Relaxed point defects in Zr3TiO8 (I-42m)

Each is one defect in a periodic cell, named by the atoms that it adds and removes. Nearby atoms may have rearranged, and its site needn't be the most stable one. Unless it was free, the lattice is the bulk crystal's, which may come from another functional.

One interstitial C atom (CO40Ti5Zr15, charge +3, atomic moments summing to 0.9 μB), loosely relaxed in r2SCAN:
61
Lattice="7.5622 2.5207 -5.2308 -2.5207 7.5622 -5.2308 7.5622 2.5207 5.2308" pbc="T T T"
Zr 7.503 10.268 -7.981
Zr 5.173 7.641 -7.71
O 6.712 8.691 -6.813
O 8.758 11.293 -6.672
O 4.009 8.994 -6.331
O 6.029 6.254 -6.204
O 9.297 8.452 -5.966
Ti 10.125 10.265 -5.282
Ti 5.105 4.939 -5.198
Zr 2.565 7.574 -5.21
Zr 7.416 7.558 -5.202
C 10.084 7.562 -5.218
O 9.316 6.653 -4.472
O 10.852 8.472 -4.473
O 3.89 6.086 -4.353
O 6.161 3.72 -4.159
O -1.123 6.36 -4.162
O 6.135 8.934 -4.248
O 8.915 11.174 -4.152
O 8.731 3.962 -3.826
O 11.429 11.162 -3.825
O 6.546 6.373 -3.672
O 3.649 8.66 -3.702
O 3.555 3.474 -3.482
O 1.488 6.612 -3.483
O 11.688 6.552 -3.413
O 8.478 8.576 -3.42
Zr 5.095 2.336 -2.747
Zr 2.521 5.041 -2.732
Zr 5.076 7.58 -2.664
Zr 7.561 10.129 -2.594
Zr 7.427 4.961 -2.477
Zr 10.08 7.562 -2.474
O 9.101 5.94 -1.754
O 11.062 9.184 -1.754
O 0.969 3.915 -1.733
O 4.077 6.164 -1.735
O 5.894 3.905 -1.576
O 6.206 8.894 -1.549
O 3.838 1.314 -1.441
O 1.314 1.291 -1.104
O 8.591 3.604 -1.096
O 3.721 8.789 -1.105
O 6.575 6.347 -0.972
O 8.733 8.704 -0.851
O 11.427 6.42 -0.847
O 3.309 4.153 -0.734
Ti 2.474 2.338 -0.056
Zr 5.041 10.079 -0.099
Ti 7.554 2.52 0.029
Zr 5.19 5.049 0.029
Zr 10.032 5.028 0.024
Ti 7.496 7.662 0.033
O 8.716 6.524 0.875
O 6.467 3.672 0.991
O 3.684 1.429 1.078
O 8.956 3.95 1.535
O 6.061 6.235 1.559
Zr 5.04 2.473 2.637
Zr 7.526 5.023 2.569
O 6.391 3.712 3.689

One interstitial Cl atom (ClO40Ti5Zr15, charge -1), loosely relaxed in r2SCAN:
61
Lattice="7.5622 2.5207 -5.2308 -2.5207 7.5622 -5.2308 7.5622 2.5207 5.2308" pbc="T T T"
O 3.976 8.93 -8.889
Zr 5.037 7.51 -7.914
Zr 7.398 10.136 -7.863
O 6.524 8.518 -6.938
O 3.819 6.404 -6.61
O 6.217 5.937 -6.355
O 3.845 8.957 -6.292
O 9.017 8.764 -5.738
Zr 7.461 7.328 -5.426
Ti 5.01 10.01 -5.297
Ti 4.971 5.135 -5.159
Zr 2.459 7.587 -5.135
Ti 10.084 10.031 -4.913
O 5.976 3.7 -4.466
O 8.794 5.898 -4.466
O 5.997 8.729 -4.433
O -1.158 6.198 -4.28
O 3.706 6.166 -4.19
O 11.466 8.867 -4.218
O 6.141 6.157 -3.827
O 8.412 3.493 -3.603
O 3.546 3.644 -3.556
O 3.54 8.682 -3.63
O 1.433 6.583 -3.347
O 9.598 9.561 -3.062
Cl 7.926 7.802 -3.045
Zr 5.079 2.522 -2.73
Zr 7.591 5.109 -2.686
Zr 5.006 7.597 -2.664
Zr 2.563 5.085 -2.538
Zr 10.353 7.593 -2.513
Zr 7.645 10.221 -2.465
O 1.029 3.946 -1.776
O 6.073 4.017 -1.785
O 9.232 5.934 -1.764
O 6.022 9.071 -1.696
O 4.063 6.131 -1.629
O 11.097 3.85 -1.547
O 3.859 1.35 -1.42
O 6.533 6.417 -1.069
O 1.381 1.342 -1.015
O 8.664 3.562 -1.011
O 11.503 6.401 -0.97
O 3.573 3.819 -0.903
O 3.58 8.603 -0.945
O 8.644 8.788 -0.717
Ti 2.581 2.475 -0.102
Zr 5.123 5.028 -0.071
Zr 4.945 10.029 -0.087
Zr 10.085 5.031 -0.007
Ti 7.493 7.512 0.091
O 6.549 3.74 0.824
O 8.739 6.421 0.868
O 11.507 3.876 0.97
O 3.526 1.378 1.081
O 6.282 6.203 1.507
O 4.067 3.929 1.642
O 9.062 3.887 1.589
Zr 7.557 4.939 2.517
Zr 4.938 2.405 2.736
O 6.551 3.426 3.423

One interstitial Cl atom (ClO40Ti5Zr15, charge +1), loosely relaxed in r2SCAN:
61
Lattice="7.5622 2.5207 -5.2308 -2.5207 7.5622 -5.2308 7.5622 2.5207 5.2308" pbc="T T T"
O 4.018 9.024 -8.823
Zr 7.636 10.028 -7.924
Zr 5.068 7.555 -7.85
O 1.453 8.607 -7.01
O 6.454 8.718 -6.874
O 3.649 6.479 -6.818
O 8.876 9.066 -6.256
O 3.918 8.865 -6.175
O 6.149 6.246 -6.144
Ti 5.084 4.984 -5.279
Zr 7.439 7.71 -5.276
Zr 2.689 7.425 -5.18
Ti 10.012 10.043 -5.149
O 9.308 6.999 -4.534
O 1.234 8.801 -4.352
Cl 9.001 5.4 -4.266
O -1.064 6.079 -4.285
O 6.168 9.093 -4.273
O 4.093 6.177 -4.227
O 11.262 8.996 -4.207
O 6.139 3.969 -4.128
O 3.537 3.659 -3.644
O 1.561 6.447 -3.61
O 3.603 8.586 -3.553
O 8.769 8.993 -3.647
O 8.522 3.429 -3.541
O 11.579 6.51 -3.517
O 6.686 6.663 -3.487
Zr 5.025 2.574 -2.785
Zr 7.365 9.989 -2.672
Zr 2.456 4.968 -2.552
Zr 4.968 7.427 -2.57
Zr 10.079 7.68 -2.602
Zr 7.423 4.984 -2.382
O 10.981 4.084 -1.791
O 0.961 3.98 -1.65
O 3.923 6.014 -1.552
O 8.921 6.241 -1.63
O 6.069 8.847 -1.589
O 6.067 3.807 -1.47
O 1.422 1.136 -1.052
O 3.653 3.575 -1.057
O 11.443 6.46 -0.965
O 3.584 8.641 -0.954
O 8.712 8.733 -0.998
O 8.564 3.787 -0.899
O 6.386 6.283 -0.917
Ti 2.971 1.993 -0.538
Ti 7.453 2.555 -0.052
Ti 7.595 7.515 -0.117
Zr 10.046 5.098 -0.042
Zr 5.025 9.95 0.017
Zr 4.962 4.991 0.109
O 11.593 3.894 0.795
O 8.625 6.447 0.954
O 6.439 3.589 1.091
O 9.101 4.079 1.674
O 6.059 6.022 1.693
Zr 7.536 5.018 2.617
Zr 5.058 2.511 2.667
O 6.451 3.63 3.748

One interstitial Cl atom (ClO40Ti5Zr15, charge +3), loosely relaxed in r2SCAN:
61
Lattice="7.5622 2.5207 -5.2308 -2.5207 7.5622 -5.2308 7.5622 2.5207 5.2308" pbc="T T T"
O 3.86 9.011 -8.85
Zr 7.468 10.231 -7.885
Zr 5.055 7.56 -7.833
O 3.513 6.609 -6.867
O 6.522 8.729 -6.825
O 1.271 8.677 -6.66
O 6.028 6.245 -6.21
O 3.886 8.972 -6.179
O 9.191 8.853 -5.953
Zr 7.384 7.613 -5.272
Zr 7.497 2.553 -5.219
Ti 5.08 4.978 -5.219
Zr 2.564 7.55 -5.207
Ti 10.219 10.305 -5.011
O 9.253 6.4 -4.764
O 3.855 6.088 -4.305
O -1.221 6.293 -4.207
O 6.082 8.962 -4.233
O 11.36 9.102 -4.196
O 6.141 3.9 -4.106
O 8.911 11.165 -4.084
O 8.733 3.861 -3.797
O 6.541 6.477 -3.659
O 1.314 6.57 -3.66
O 3.523 3.472 -3.513
O 8.53 8.512 -3.545
O 3.553 8.557 -3.535
O 11.677 6.644 -3.435
Zr 2.353 5.015 -2.984
Zr 5.036 7.53 -2.61
Zr 10.09 7.612 -2.55
Zr 7.524 10.032 -2.647
Zr 5 2.517 -2.52
Zr 7.454 5.029 -2.528
O 0.797 4.124 -1.916
O 9.136 5.966 -1.885
O 4.053 5.863 -1.715
O 6.133 8.921 -1.571
O 11.219 3.842 -1.479
O 6.148 3.909 -1.467
O 1.282 1.33 -1.092
O 8.662 3.654 -1.059
O 6.506 6.407 -1.002
O 3.707 8.693 -0.974
O 8.686 8.679 -0.98
O 11.436 6.42 -0.874
O 3.852 3.415 -0.702
Cl 2.714 4.885 -0.55
Ti 2.571 2.132 -0.049
Ti 7.537 2.56 -0.028
Zr 10.066 5.008 -0.023
Ti 7.463 7.702 -0.021
Zr 5.226 5.057 0.154
O 8.776 6.539 0.713
O 3.698 1.408 1.148
O 6.468 3.61 1.095
O 8.988 3.978 1.559
O 6.229 6.192 1.587
Zr 7.543 4.965 2.627
Zr 5.01 2.511 2.682
O 6.375 3.668 3.752

One interstitial Cl atom (ClO40Ti5Zr15, charge +5), loosely relaxed in r2SCAN:
61
Lattice="7.5622 2.5207 -5.2308 -2.5207 7.5622 -5.2308 7.5622 2.5207 5.2308" pbc="T T T"
O 3.9 8.933 -8.712
Zr 7.392 10.064 -7.84
Zr 5.204 7.545 -7.633
O 1.506 8.587 -7.06
O 6.437 8.746 -6.587
O 6.156 6.259 -6.181
O 8.91 8.762 -6.184
O 3.932 8.944 -6.01
Ti 5.089 4.97 -5.265
Zr 7.51 2.555 -5.171
Zr 7.615 7.528 -5.162
Zr 2.52 7.561 -5.185
Ti 5.166 10.059 -5.198
O 10.941 9.269 -4.67
O 9.232 10.892 -4.67
O 3.872 6.028 -4.427
O 6.094 3.879 -4.096
O 9.023 6.188 -4.097
O -1.117 6.159 -4.02
O 6.147 8.959 -4.023
Cl 10.095 10.089 -3.781
O 3.543 3.377 -3.616
O 8.58 3.62 -3.624
O 6.534 6.456 -3.621
O 11.577 6.703 -3.616
O 8.684 8.688 -3.477
O 1.605 6.683 -3.324
O 3.43 8.438 -3.326
Zr 2.456 4.866 -2.652
Zr 7.559 5.04 -2.595
Zr 5.202 7.58 -2.605
Zr 10.058 7.405 -2.453
Zr 5.053 2.678 -2.449
Zr 7.405 10.084 -2.411
O 11.229 3.903 -1.784
O 3.892 6.174 -1.785
O 11.098 9.05 -1.823
O 1.119 3.8 -1.485
Ti 2.518 7.562 -1.463
O 6.231 3.961 -1.44
O 8.891 6.115 -1.442
O 6.169 8.893 -1.356
O 1.4 1.294 -0.959
O 8.778 3.64 -0.989
O 3.691 3.702 -1.015
O 6.342 6.438 -0.984
O 11.432 6.371 -1.014
O 3.699 8.873 -0.956
O 8.672 8.695 -0.773
Ti 2.461 2.583 -0.043
Zr 5.134 4.982 0.003
Zr 9.987 5.097 0.003
Ti 7.43 7.585 0.035
O 3.679 1.525 0.798
O 6.476 3.564 1.083
O 8.646 6.514 1.079
O 9.09 3.981 1.615
O 6.036 6.094 1.618
Zr 5.102 2.692 2.579
Zr 7.564 5.037 2.602
O 6.439 3.757 3.746

One interstitial Cl atom (ClO40Ti5Zr15, atomic moments summing to 0.9 μB), loosely relaxed in r2SCAN:
61
Lattice="7.5622 2.5207 -5.2308 -2.5207 7.5622 -5.2308 7.5622 2.5207 5.2308" pbc="T T T"
O 4.082 9.205 -8.724
Zr 5.037 7.558 -7.914
Zr 7.517 10.079 -7.797
O 1.368 8.537 -6.774
O 6.323 8.665 -6.831
O 6.119 6.238 -6.303
O 3.776 8.955 -6.152
O 8.503 9.25 -6.111
Ti 9.935 10.337 -5.486
Ti 5.107 5.033 -5.301
Ti 5.023 10.046 -5.308
Zr 7.564 2.572 -5.182
Zr 2.478 7.52 -5.196
Zr 7.468 7.594 -5.24
Cl 10.28 8.144 -4.82
O 3.826 6.067 -4.437
O 6.18 3.964 -4.269
O 8.898 6.055 -4.245
O -1.067 6.22 -4.219
O 6.059 8.958 -4.228
O 9.042 11.123 -4.147
O 6.367 6.448 -3.723
O 3.607 3.464 -3.585
O 8.608 3.596 -3.584
O 3.539 8.551 -3.586
O 1.505 6.54 -3.474
O 11.688 6.634 -3.468
O 8.279 8.37 -3.322
Zr 2.582 4.975 -2.743
Zr 7.501 5.056 -2.7
Zr 5.067 7.605 -2.639
Zr 7.504 10.045 -2.575
Zr 5.021 2.424 -2.503
Zr 9.992 7.44 -2.44
O 11.014 9.108 -1.867
O 4.036 6.047 -1.818
O 6.145 3.95 -1.612
O 1.067 4.094 -1.629
O 9.01 5.921 -1.589
O 11.256 3.991 -1.545
O 6.075 9.019 -1.549
O 6.489 6.424 -1.075
O 3.629 8.922 -1.058
O 1.358 1.419 -0.973
O 3.736 3.509 -0.941
O 8.763 3.571 -0.929
O 11.403 6.476 -0.925
O 8.73 8.539 -0.822
Zr 5.144 5.025 -0.058
Ti 2.522 2.458 0.023
Zr 10.078 5.008 0.02
Ti 7.498 7.495 0.074
O 4.215 7.103 0.526
O 6.489 3.616 0.972
O 8.757 6.44 0.98
O 3.63 1.417 1.054
O 6.243 6.15 1.526
O 9.069 3.997 1.659
Zr 5.113 2.559 2.592
Zr 7.618 5.089 2.63
O 6.463 3.739 3.632

One interstitial Cl atom (ClO40Ti5Zr15, charge +2, atomic moments summing to 0.9 μB), loosely relaxed in r2SCAN:
61
Lattice="7.5622 2.5207 -5.2308 -2.5207 7.5622 -5.2308 7.5622 2.5207 5.2308" pbc="T T T"
O 4.023 9.025 -8.829
Zr 7.65 10.025 -7.908
Zr 5.071 7.563 -7.836
O 1.444 8.586 -6.982
O 3.64 6.477 -6.816
O 6.43 8.749 -6.849
O 8.881 9.063 -6.273
O 3.896 8.878 -6.182
O 6.141 6.253 -6.137
Ti 5.08 4.982 -5.27
Zr 7.424 7.729 -5.285
Zr 2.679 7.423 -5.183
Ti 10.026 10.032 -5.176
Zr 12.56 12.51 -5.209
O 9.297 6.914 -4.629
O 9.056 11.38 -4.394
O 1.236 8.8 -4.342
Cl 8.996 5.349 -4.209
O -1.085 6.128 -4.241
O 4.058 6.15 -4.204
O 11.247 8.983 -4.196
O 6.152 9.083 -4.25
O 6.143 3.964 -4.112
O 8.734 8.895 -3.675
O 3.556 3.621 -3.65
O 1.524 6.419 -3.644
O 3.599 8.58 -3.559
O 8.544 3.482 -3.516
O 11.582 6.499 -3.541
O 6.669 6.651 -3.496
Zr 5.035 2.547 -2.767
Zr 7.389 9.979 -2.675
Zr 2.512 4.982 -2.584
Zr 4.989 7.461 -2.576
Zr 10.133 7.671 -2.629
Zr 7.363 4.994 -2.361
O 11.002 4.076 -1.775
O 0.955 4.033 -1.725
O 8.978 6.18 -1.713
O 6.069 8.89 -1.565
O 3.937 6.049 -1.538
O 6.045 3.812 -1.447
O 3.656 3.589 -1.069
O 1.397 1.216 -1.031
O 11.442 6.464 -0.969
O 3.578 8.674 -0.951
O 8.695 8.694 -1.024
O 8.546 3.795 -0.883
O 6.416 6.315 -0.915
Ti 2.99 2.015 -0.529
Ti 7.563 7.575 -0.065
Ti 7.453 2.552 -0.044
Zr 10.07 5.059 -0.041
Zr 4.985 5.002 0.117
O 8.65 6.432 0.871
O 6.452 3.6 1.107
O 9.112 4.071 1.687
O 6.076 6.053 1.683
Zr 7.545 5.007 2.616
Zr 5.072 2.508 2.669
O 6.439 3.648 3.758

One interstitial Cl atom (ClO40Ti5Zr15, charge +4, atomic moments summing to 0.9 μB), loosely relaxed in r2SCAN:
61
Lattice="7.5622 2.5207 -5.2308 -2.5207 7.5622 -5.2308 7.5622 2.5207 5.2308" pbc="T T T"
O 4.205 9.194 -8.578
Zr 7.392 10.062 -7.832
Zr 5.202 7.565 -7.696
O 1.495 8.57 -7.07
O 6.438 8.725 -6.607
O 6.14 6.243 -6.222
O 8.926 8.758 -6.094
O 3.879 8.958 -5.976
Ti 5.089 4.997 -5.272
Zr 7.588 7.523 -5.152
Zr 2.519 7.559 -5.152
Ti 5.125 10.083 -5.215
Zr 7.532 2.553 -5.149
O 11.004 9.3 -4.639
O 9.147 10.853 -4.637
O 3.839 6.019 -4.412
O 6.11 3.909 -4.135
O -1.016 6.161 -4.054
O 9.012 6.168 -4.135
O 6.054 8.958 -4.055
O 8.66 3.671 -3.663
O 6.459 6.406 -3.664
Cl 10.08 10.081 -3.718
O 3.569 3.353 -3.627
O 11.555 6.727 -3.627
O 1.617 6.68 -3.262
O 3.422 8.44 -3.259
O 8.394 8.444 -3.349
Zr 2.492 4.849 -2.652
Zr 7.56 5.039 -2.631
Zr 5.207 7.577 -2.601
Zr 5.115 2.632 -2.481
Zr 10.004 7.444 -2.482
Zr 7.397 10.074 -2.465
O 11.219 3.908 -1.75
O 11.104 9.067 -1.839
O 3.903 6.17 -1.748
O 1.103 3.818 -1.519
O 6.213 3.979 -1.463
O 8.909 6.095 -1.463
Ti 2.519 7.561 -1.391
O 6.158 8.915 -1.376
O 1.42 1.309 -0.99
O 8.76 3.637 -1.019
O 3.685 3.684 -1.028
O 6.364 6.437 -1.02
O 11.437 6.39 -1.027
O 3.671 8.881 -0.857
O 8.721 8.677 -0.746
Ti 2.468 2.558 -0.042
Zr 5.098 5.003 -0.022
Zr 10.024 5.074 -0.02
Ti 7.475 7.554 0.018
O 3.72 1.537 0.815
O 6.437 3.573 1.064
O 8.686 6.505 1.062
O 9.059 3.971 1.576
O 6.062 6.11 1.573
Zr 5.068 2.71 2.579
Zr 7.559 5.038 2.592
O 6.457 3.738 3.713

One interstitial Co atom (CoO40Ti5Zr15, charge +3), loosely relaxed in r2SCAN:
61
Lattice="7.5622 2.5207 -5.2308 -2.5207 7.5622 -5.2308 7.5622 2.5207 5.2308" pbc="T T T"
O 3.867 8.928 -8.686
Zr 7.546 10.099 -7.857
Zr 5.212 7.608 -7.755
O 1.591 8.494 -7.123
O 6.515 8.697 -6.726
O 8.895 8.824 -6.301
O 6.079 6.262 -6.183
O 3.951 8.964 -6.119
Ti 10.08 10.082 -5.698
Zr 7.576 2.542 -5.191
Ti 5.08 4.994 -5.215
Zr 7.545 7.532 -5.189
Zr 2.52 7.558 -5.223
Ti 5.085 10.057 -5.182
O 11.105 9.092 -4.467
O 9.075 11.09 -4.464
O 3.915 6.152 -4.388
O 6.135 3.85 -4.154
O 8.986 6.227 -4.154
O -1.175 6.168 -4.129
O 6.213 8.948 -4.128
O 3.552 3.554 -3.629
O 8.615 3.622 -3.604
O 1.464 6.536 -3.595
O 6.509 6.456 -3.601
O 3.576 8.592 -3.597
O 8.74 8.721 -3.464
Co 10.085 10.083 -3.247
Zr 5.034 2.715 -2.552
Zr 2.406 4.999 -2.643
Zr 7.558 5.035 -2.557
Zr 5.045 7.535 -2.632
Zr 10.074 7.364 -2.546
Zr 7.389 10.026 -2.525
O 11.01 9.144 -1.894
O 11.22 3.951 -1.689
O 3.896 6.124 -1.689
O 1.062 3.859 -1.526
O 6.114 4.037 -1.518
O 9.001 6.031 -1.52
O 6.087 8.933 -1.495
O 3.705 8.814 -1.074
O 1.48 1.287 -0.953
O 3.664 3.582 -0.993
O 6.407 6.451 -0.953
O 11.45 6.495 -0.992
O 8.713 3.615 -0.949
O 8.655 8.661 -0.891
Ti 2.473 2.56 0.014
Zr 10.093 5.004 0.012
Zr 5.023 5.073 0.013
Ti 7.508 7.575 0.045
O 3.653 1.413 0.837
O 6.47 3.632 1.036
O 8.65 6.447 1.033
O 4.007 4.017 1.608
O 9.071 3.988 1.637
O 6.057 6.09 1.634
Zr 5.146 2.559 2.588
Zr 7.562 5.036 2.567
O 6.494 3.695 3.702

One interstitial Co atom (CoO40Ti5Zr15, charge +1, atomic moments summing to 2 μB), loosely relaxed in r2SCAN:
61
Lattice="7.5622 2.5207 -5.2308 -2.5207 7.5622 -5.2308 7.5622 2.5207 5.2308" pbc="T T T"
O 3.988 9.055 -8.776
Zr 7.551 10.088 -7.868
Zr 5.15 7.593 -7.816
O 1.499 8.577 -6.987
O 6.508 8.661 -6.796
O 8.912 8.852 -6.279
O 6.13 6.222 -6.214
O 3.923 8.973 -6.17
Ti 10.057 10.106 -5.552
Ti 5.057 5.022 -5.264
Zr 7.558 2.527 -5.206
Zr 2.516 7.562 -5.24
Zr 7.561 7.557 -5.206
O 11.197 9.008 -4.461
O 3.915 6.151 -4.363
O 8.941 11.171 -4.426
O 6.134 3.919 -4.214
O -1.122 6.168 -4.202
O 8.979 6.169 -4.216
O 6.15 8.964 -4.205
O 3.546 3.557 -3.605
O 8.609 3.595 -3.606
O 1.477 6.539 -3.61
O 6.504 6.494 -3.611
O 3.553 8.591 -3.611
O 8.597 8.597 -3.542
Co 10.079 10.081 -3.239
Zr 5.043 2.652 -2.579
Zr 2.447 5.025 -2.644
Zr 7.55 5.043 -2.616
Zr 10.058 7.434 -2.58
Zr 5.039 7.564 -2.638
Zr 7.438 10.065 -2.589
O 11.099 9.063 -1.767
O 11.212 3.936 -1.687
O 3.938 6.112 -1.719
O 1.072 3.899 -1.576
O 6.132 4.013 -1.57
O 8.993 6.049 -1.581
O 6.105 8.972 -1.559
O 3.703 8.78 -1.051
O 1.427 1.33 -0.975
O 3.671 3.622 -0.98
O 8.718 3.616 -0.972
O 11.443 6.448 -0.984
O 6.413 6.451 -0.979
O 8.69 8.652 -0.938
Ti 2.49 2.537 -0.026
Ti 7.57 2.529 0.007
Zr 10.086 5.018 0.003
Zr 5.01 5.077 -0.004
Ti 7.533 7.562 0.002
O 3.638 1.417 0.884
O 6.436 3.633 1.003
O 8.672 6.456 0.995
O 4.006 4.017 1.629
O 9.009 3.992 1.621
O 6.095 6.103 1.614
Zr 5.099 2.543 2.583
Zr 7.549 5.047 2.597
O 6.479 3.658 3.655

One interstitial Co atom (CoO40Ti5Zr15, charge +2, atomic moments summing to 1 μB), loosely relaxed in r2SCAN:
61
Lattice="7.5622 2.5207 -5.2308 -2.5207 7.5622 -5.2308 7.5622 2.5207 5.2308" pbc="T T T"
O 4.016 9.065 -8.747
Zr 7.561 10.092 -7.858
Zr 5.19 7.622 -7.79
O 1.567 8.511 -7.069
O 6.514 8.689 -6.751
O 8.905 8.842 -6.283
O 6.085 6.251 -6.197
O 3.931 8.97 -6.146
Ti 10.079 10.084 -5.614
Zr 7.572 2.524 -5.177
Ti 5.075 5.011 -5.233
Zr 2.519 7.558 -5.216
Zr 7.55 7.551 -5.175
Ti 5.06 10.083 -5.208
O 3.921 6.159 -4.366
O 11.12 9.063 -4.416
O 9.049 11.109 -4.412
O 6.146 3.907 -4.176
O -1.107 6.16 -4.161
O 8.976 6.171 -4.173
O 6.146 8.958 -4.162
O 3.562 3.546 -3.613
O 8.624 3.605 -3.597
O 1.488 6.531 -3.588
O 6.5 6.475 -3.594
O 3.553 8.595 -3.592
O 8.586 8.58 -3.517
Co 10.083 10.081 -3.18
Zr 5.071 2.677 -2.576
Zr 2.435 4.995 -2.63
Zr 7.558 5.036 -2.583
Zr 10.043 7.4 -2.57
Zr 5.032 7.543 -2.63
Zr 7.409 10.017 -2.559
O 11.035 9.124 -1.839
O 11.212 3.953 -1.67
O 3.907 6.12 -1.672
O 1.065 3.875 -1.537
O 6.124 4.023 -1.531
O 8.993 6.048 -1.532
O 6.088 8.944 -1.52
O 3.697 8.795 -1.056
O 1.476 1.298 -0.965
O 3.673 3.588 -0.985
O 8.716 3.626 -0.952
O 6.406 6.441 -0.954
O 11.445 6.484 -0.984
O 8.674 8.659 -0.914
Ti 2.479 2.542 0
Zr 10.098 5.01 0.016
Zr 5.017 5.069 0.016
Ti 7.533 7.553 0.019
O 3.646 1.404 0.862
O 6.451 3.634 1.03
O 8.668 6.446 1.028
O 3.998 4.02 1.623
O 9.054 3.986 1.636
O 6.068 6.094 1.633
Zr 5.119 2.562 2.599
Zr 7.559 5.039 2.581
O 6.494 3.678 3.691

One interstitial Co atom (CoO40Ti5Zr15, charge +4, atomic moments summing to 1 μB), loosely relaxed in r2SCAN:
61
Lattice="7.5622 2.5207 -5.2308 -2.5207 7.5622 -5.2308 7.5622 2.5207 5.2308" pbc="T T T"
O 3.801 8.87 -8.647
Zr 7.536 10.113 -7.858
Zr 5.243 7.599 -7.753
O 1.598 8.484 -7.122
O 6.516 8.701 -6.728
O 8.892 8.809 -6.291
O 6.059 6.259 -6.197
O 3.954 8.961 -6.112
Ti 10.079 10.084 -5.738
Ti 5.081 4.977 -5.201
Zr 7.524 7.502 -5.223
Zr 2.519 7.56 -5.196
Ti 5.096 10.048 -5.184
O 11.091 9.107 -4.462
O 9.083 11.071 -4.457
O 3.914 6.138 -4.387
O 6.13 3.814 -4.145
O -1.206 6.176 -4.126
O 8.991 6.263 -4.146
O 6.245 8.939 -4.126
O 3.541 3.555 -3.638
O 8.624 3.648 -3.63
O 6.5 6.431 -3.627
O 1.454 6.544 -3.583
O 3.586 8.58 -3.586
O 8.804 8.777 -3.424
Co 10.085 10.083 -3.213
Zr 2.385 4.996 -2.643
Zr 5.057 7.526 -2.63
Zr 5.012 2.751 -2.542
Zr 7.559 5.035 -2.549
Zr 10.097 7.326 -2.538
Zr 7.355 10.037 -2.524
O 11.002 9.151 -1.893
O 11.241 3.938 -1.677
O 3.879 6.137 -1.677
O 1.054 3.843 -1.526
O 6.114 4.044 -1.512
O 9.003 6.024 -1.514
O 6.088 8.93 -1.495
O 3.711 8.83 -1.063
O 1.498 1.292 -0.968
O 3.659 3.583 -1.001
O 8.714 3.609 -0.967
O 6.406 6.457 -0.968
O 11.456 6.492 -0.998
O 8.655 8.663 -0.884
Zr 0.039 0.054 0.005
Ti 2.473 2.576 0.029
Zr 10.084 5.004 0.009
Zr 5.029 5.072 0.01
Ti 7.497 7.586 0.043
O 3.653 1.426 0.838
O 6.485 3.622 1.035
O 8.636 6.456 1.033
O 4.016 4.013 1.599
O 9.072 3.987 1.618
O 6.054 6.092 1.616
Zr 7.561 5.037 2.544
Zr 5.168 2.561 2.583
O 6.5 3.711 3.705
